Relaxed structures: P213 CoSi(110) on Fm-3m BaF2(110)

1 cell of CoSi(110) on 1 of BaF2(110), with [001] along [1-10]; the film is strained by −0.5% and −0.5% in the plane and +0.6% along its normal. The learned potential PET-MAD placed the film on the substrate, for up to three pairs of terminations. DFT then relaxed up to 6 Å on each side of the interface, with the rest of the substrate held and the rest of the film rigid, and the same atoms of each slab alone.

The interface (9 Ba, 16 Co, 18 F and 16 Si atoms), relaxed in r2SCAN+rVV10:
59
Lattice="4.3524 0 0 0 6.1552 0 0 0 44.8" pbc="T T F"
F 2.176 1.424 6.741
F 2.177 4.73 6.73
Ba 4.351 0 6.818
Ba 2.174 3.079 8.795
F 0 1.529 8.875
F 4.351 4.629 8.874
F 2.175 1.545 11.037
F 2.177 4.61 11.037
Ba 4.351 0.001 11.069
F 0 1.539 13.235
Ba 2.176 3.078 13.235
F 0 4.616 13.235
Ba 0 0 15.412
F 2.176 1.539 15.412
F 2.176 4.616 15.412
F 0 1.539 17.588
Ba 2.176 3.078 17.588
F 0 4.616 17.588
Ba 0.004 0.01 19.779
F 2.179 1.551 19.763
F 2.18 4.627 19.773
F 0.005 1.601 21.88
Ba 2.183 3.079 21.937
F 0.012 4.67 22.045
F 2.179 1.254 23.716
Ba 4.351 0.104 24.148
F 2.254 4.467 24.391
Si 2.321 4.068 26.145
Si 1.482 1.714 26.798
Co 0.166 3.542 26.81
Co 3.598 1.206 27.459
Co 1.456 5.709 27.556
Si 3.679 5.214 28.12
Co 2.373 3.332 28.379
Si 0.148 2.679 28.903
Si 2.314 1.102 29.26
Co 0.199 0.465 29.837
Si 1.493 4.788 29.832
Co 3.617 4.21 30.507
Co 1.463 2.662 30.77
Co 2.37 0.238 31.387
Si 3.682 2.093 31.391
Si 0.146 5.746 31.993
Si 2.321 4.21 32.38
Co 0.195 3.558 32.947
Si 1.504 1.707 32.957
Co 3.63 1.136 33.587
Co 1.448 5.744 33.838
Co 2.372 3.33 34.484
Si 3.678 5.16 34.511
Si 0.143 2.697 35.087
Si 2.321 1.126 35.45
Co 0.196 0.472 35.963
Si 1.512 4.747 36.199
Co 3.647 4.235 36.708
Co 1.431 2.604 36.887
Co 2.393 0.255 37.529
Si 3.645 2.125 37.552
Si 0.196 5.873 38.104

The slab of Fm-3m BaF2(110) alone (9 Ba and 18 F atoms), relaxed in r2SCAN+rVV10:
27
Lattice="4.3524 0 0 0 6.1552 0 0 0 30.72" pbc="T T F"
F 2.176 1.424 6.693
F 2.177 4.73 6.683
Ba 4.351 0 6.77
Ba 2.174 3.079 8.748
F 0 1.529 8.828
F 4.351 4.629 8.826
Ba 4.351 0.001 11.022
F 2.175 1.545 10.99
F 2.177 4.61 10.99
F 0 1.539 13.188
Ba 2.176 3.078 13.188
F 0 4.616 13.188
Ba 0 0 15.364
F 2.176 1.539 15.364
F 2.176 4.616 15.364
F 0 1.539 17.54
Ba 2.176 3.078 17.54
F 0 4.616 17.54
F 2.178 1.545 19.732
F 2.178 4.613 19.732
Ba 0.003 6.154 19.702
F 0.003 1.523 21.899
F 0.003 4.626 21.897
Ba 2.18 3.075 21.969
F 2.179 1.433 24.024
F 2.18 4.713 24.025
Ba 0.003 6.152 23.957

The strained slab of P213 CoSi(110) alone (16 Co and 16 Si atoms), relaxed in r2SCAN+rVV10:
32
Lattice="4.3524 0 0 0 6.1552 0 0 0 25.6" pbc="T T F"
Si 2.382 4.088 6.828
Si 1.468 1.669 7.365
Co 0.224 3.55 7.427
Co 3.601 1.207 8.059
Co 1.472 5.721 8.227
Si 3.699 5.219 8.776
Co 2.38 3.335 8.983
Si 0.156 2.676 9.508
Si 2.323 1.111 9.873
Co 0.201 0.482 10.474
Si 1.502 4.798 10.453
Co 3.627 4.218 11.118
Co 1.468 2.671 11.381
Co 2.376 0.246 12.008
Si 3.687 2.102 12.011
Si 0.152 5.753 12.611
Si 2.327 4.217 12.998
Si 1.51 1.714 13.575
Co 0.201 3.565 13.565
Co 3.636 1.143 14.206
Co 1.454 5.751 14.456
Co 2.378 3.336 15.102
Si 3.684 5.167 15.129
Si 0.149 2.704 15.705
Si 2.328 1.132 16.069
Co 0.202 0.479 16.582
Si 1.518 4.753 16.818
Co 3.654 4.242 17.326
Co 1.437 2.611 17.505
Co 2.4 0.262 18.147
Si 3.651 2.131 18.171
Si 0.202 5.88 18.723
